Relaxed point defects in SnC2N2S2 (P-1)

Each is one defect in a periodic cell, named by the atoms that it adds and removes. Nearby atoms may have rearranged, and its site needn't be the most stable one. Unless it was free, the lattice is the bulk crystal's, which may come from another functional.

C in place of one S atom (C17N16S15Sn8, charge -1, atomic moments summing to 0.6 μB), loosely relaxed in r2SCAN+rVV10:
56
Lattice="-9.3029 -5.6358 -0.0046 -3.2714 -3.7243 -9.9892 0.6817 -11.3374 -0.0392" pbc="T T T"
S -9.282 -10.42 -9.106
S -4.193 -10.382 -9.076
S -8.785 -15.897 -9.004
S -4.581 -4.705 -9.036
C -8.426 -17.454 -8.793
C -4.203 -6.247 -8.773
C -8.709 -11.873 -8.674
C -3.829 -11.913 -8.73
N -3.978 -7.397 -8.596
N -8.888 -7.268 -8.603
N -3.609 -13.05 -8.487
N -8.355 -12.953 -8.366
Sn -7.195 -8.697 -8.409
Sn -6.828 -14.411 -7.488
Sn -2.527 -8.699 -7.455
Sn -2.761 -3.085 -7.498
S -10.768 -17.324 -6.351
S -6.62 -5.925 -6.364
S -1.996 -5.991 -6.251
S -6.099 -11.896 -6.124
N -8.631 -8.944 -6.126
N -4.041 -8.874 -5.966
N -8.289 -14.588 -5.871
N -3.55 -14.567 -5.939
C -9.336 -8.914 -5.187
C -7.61 -6.102 -5.113
C -4.232 -14.641 -4.979
C -9.088 -14.543 -5.004
C -7.245 -11.82 -5
C -2.41 -11.784 -5.048
C -4.623 -9.045 -4.947
C -2.81 -6.003 -4.859
N -8.066 -11.754 -4.154
N -8.305 -6.21 -4.164
N -3.043 -11.835 -4.054
S -10.379 -8.917 -3.919
S -0.906 -8.88 -3.845
N -3.321 -5.963 -3.796
S -5.227 -14.739 -3.721
S -5.465 -9.266 -3.61
Sn -9.836 -6.424 -2.662
Sn -9.453 -11.921 -2.469
Sn -4.443 -12.067 -2.407
Sn -4.843 -6.083 -2.162
N -7.968 -13.33 -1.587
N -2.968 -13.489 -1.502
N -8.392 -7.698 -1.543
C -7.728 -14.47 -1.369
C -8.056 -8.808 -1.326
N -3.447 -7.666 -1.331
C -3.181 -8.808 -1.195
C -3.734 -3.32 -1.16
S -7.341 -16 -1.064
S -7.556 -10.308 -1.007
S -2.726 -10.344 -0.958
C -3.861 -4.591 -0.783

Sn in place of one N atom (C16N15S16Sn9, charge +1), loosely relaxed in r2SCAN+rVV10:
56
Lattice="-9.3029 -5.6358 -0.0046 -3.2714 -3.7243 -9.9892 0.6817 -11.3374 -0.0392" pbc="T T T"
S -8.674 -16.046 -9.212
C -8.173 -17.577 -9.029
S -9.099 -10.353 -9
S -4.348 -10.428 -9.039
S -4.733 -4.607 -8.931
N -8.556 -7.369 -8.814
C -8.737 -11.896 -8.675
C -4.358 -6.169 -8.714
C -3.79 -11.886 -8.602
N -4.14 -7.319 -8.572
N -8.524 -13.037 -8.457
N -3.439 -12.97 -8.305
Sn -7.134 -8.786 -7.727
Sn -7.035 -14.442 -7.558
Sn -2.791 -3.291 -7.562
Sn -2.917 -8.759 -7.324
S -9.724 -17.998 -6.602
S -6.223 -11.737 -6.251
S -1.985 -6.036 -6.258
S -6.837 -5.884 -6.321
N -8.62 -14.663 -5.977
N -4.691 -8.449 -6.026
N -8.384 -9.028 -5.913
N -3.383 -14.45 -5.823
C -1.359 -11.909 -5.468
C -9.363 -14.716 -5.069
C -7.22 -11.782 -4.981
C -9.135 -9.058 -5.004
C -2.969 -6.037 -4.975
C -4.158 -14.484 -4.932
C -5.14 -8.563 -4.928
C -7.661 -6.018 -4.947
Sn -3.044 -10.888 -4.757
N -7.931 -11.802 -4.042
N -3.654 -6.04 -4.018
N -8.235 -6.101 -3.916
S -10.204 -9.109 -3.797
S -1.065 -9.148 -3.778
S -5.239 -14.522 -3.739
S -5.802 -8.783 -3.489
Sn -9.43 -11.832 -2.444
Sn -9.797 -6.364 -2.441
Sn -5.04 -6.093 -2.302
Sn -4.538 -11.87 -2.244
N -8.071 -13.396 -1.586
N -2.927 -13.249 -1.612
N -3.546 -7.569 -1.451
C -3.376 -3.054 -1.365
C -7.839 -14.52 -1.309
N -8.408 -7.731 -1.337
C -3.228 -8.679 -1.212
C -8.151 -8.865 -1.131
S -2.992 -4.591 -1.076
S -7.435 -16.037 -0.924
S -2.713 -10.18 -0.88
S -7.734 -10.401 -0.836

Sn in place of one N atom (C16N15S16Sn9, charge +3), loosely relaxed in r2SCAN+rVV10:
56
Lattice="-9.3029 -5.6358 -0.0046 -3.2714 -3.7243 -9.9892 0.6817 -11.3374 -0.0392" pbc="T T T"
S -8.791 -16.025 -9.209
S -4.357 -10.384 -9.06
S -9.083 -10.322 -9.076
C -8.344 -17.563 -8.941
C -8.689 -11.876 -8.872
S -4.583 -4.569 -8.931
N -8.459 -13.031 -8.742
N -8.755 -7.349 -8.67
C -3.837 -11.835 -8.569
C -4.201 -6.117 -8.64
N -3.982 -7.261 -8.454
N -3.501 -12.904 -8.197
Sn -7.031 -14.424 -7.729
Sn -7.232 -8.692 -7.711
Sn -2.643 -8.705 -7.504
Sn -2.865 -3.165 -7.335
S -6.709 -5.923 -6.45
S -6.506 -11.628 -6.401
S -1.827 -6.079 -6.18
S -10.069 -17.491 -6.07
N -8.567 -14.595 -6.144
N -8.68 -8.843 -6.032
N -4.154 -8.859 -5.92
N -3.532 -14.33 -5.643
C -9.148 -14.574 -5.118
C -7.487 -6.067 -5.055
C -7.29 -11.711 -5.033
C -9.268 -8.996 -5.024
C -2.94 -6.084 -5.008
C -4.805 -8.872 -4.934
C -4.365 -14.453 -4.811
C -1.279 -11.77 -4.613
N -3.707 -6.078 -4.113
N -7.986 -6.155 -3.983
N -7.782 -11.769 -3.931
S -10.035 -14.669 -3.77
S -5.498 -14.639 -3.676
S -10.185 -9.137 -3.695
S -5.755 -8.889 -3.63
Sn -3.264 -11.614 -3.469
Sn -9.753 -11.908 -2.757
Sn -9.525 -6.385 -2.502
Sn -5.061 -6.25 -2.397
N -2.661 -13.216 -2.151
Sn -6.194 -12.003 -2.227
C -3.288 -2.99 -1.696
N -7.908 -13.318 -1.6
N -3.386 -7.647 -1.621
C -3.089 -8.776 -1.466
N -8.019 -7.732 -1.491
C -7.741 -14.46 -1.272
S -2.619 -10.318 -1.191
C -8.016 -8.882 -1.225
S -3.089 -4.469 -1.103
S -7.427 -15.955 -0.827
S -8.042 -10.453 -0.816

Sn in place of one N atom (C16N15S16Sn9, charge +2, atomic moments summing to 0.6 μB), loosely relaxed in r2SCAN+rVV10:
56
Lattice="-9.3029 -5.6358 -0.0046 -3.2714 -3.7243 -9.9892 0.6817 -11.3374 -0.0392" pbc="T T T"
S -8.808 -16.025 -9.15
S -4.361 -10.362 -9.071
S -9.045 -10.31 -9.068
C -8.334 -17.558 -8.906
C -8.668 -11.866 -8.859
S -4.597 -4.57 -8.916
N -8.455 -13.024 -8.727
N -8.729 -7.344 -8.661
C -3.875 -11.825 -8.584
C -4.197 -6.107 -8.616
N -3.968 -7.249 -8.422
N -3.559 -12.901 -8.215
Sn -7.013 -14.42 -7.709
Sn -7.201 -8.665 -7.67
Sn -2.604 -8.683 -7.49
Sn -2.863 -3.083 -7.33
S -6.496 -11.631 -6.389
S -6.706 -5.915 -6.428
S -10.117 -17.539 -6.129
N -8.539 -14.561 -6.117
S -1.789 -6.094 -6.142
N -8.666 -8.862 -6.019
N -4.099 -8.876 -5.897
N -3.532 -14.309 -5.637
C -9.125 -14.581 -5.095
C -7.547 -6.061 -5.065
C -7.266 -11.713 -5.008
C -9.25 -8.991 -5.007
C -2.925 -6.08 -4.991
C -4.793 -8.862 -4.94
C -4.38 -14.466 -4.824
C -1.203 -11.868 -4.592
N -3.719 -6.055 -4.12
N -8.084 -6.146 -4.015
N -7.753 -11.763 -3.909
S -10.015 -14.706 -3.75
S -5.526 -14.668 -3.712
Sn -3.273 -11.694 -3.668
S -10.145 -9.137 -3.667
S -5.806 -8.842 -3.686
Sn -9.669 -12.007 -2.667
Sn -9.689 -6.457 -2.6
Sn -5.075 -6.251 -2.394
N -2.737 -13.256 -2.243
Sn -6.148 -11.931 -2.154
C -3.338 -3.012 -1.75
N -7.914 -13.264 -1.58
N -3.427 -7.667 -1.643
C -3.152 -8.807 -1.511
N -7.884 -7.714 -1.49
S -2.725 -10.364 -1.296
C -7.738 -14.408 -1.235
C -7.916 -8.858 -1.212
S -3.112 -4.471 -1.111
S -7.427 -15.894 -0.809
S -8.02 -10.433 -0.786
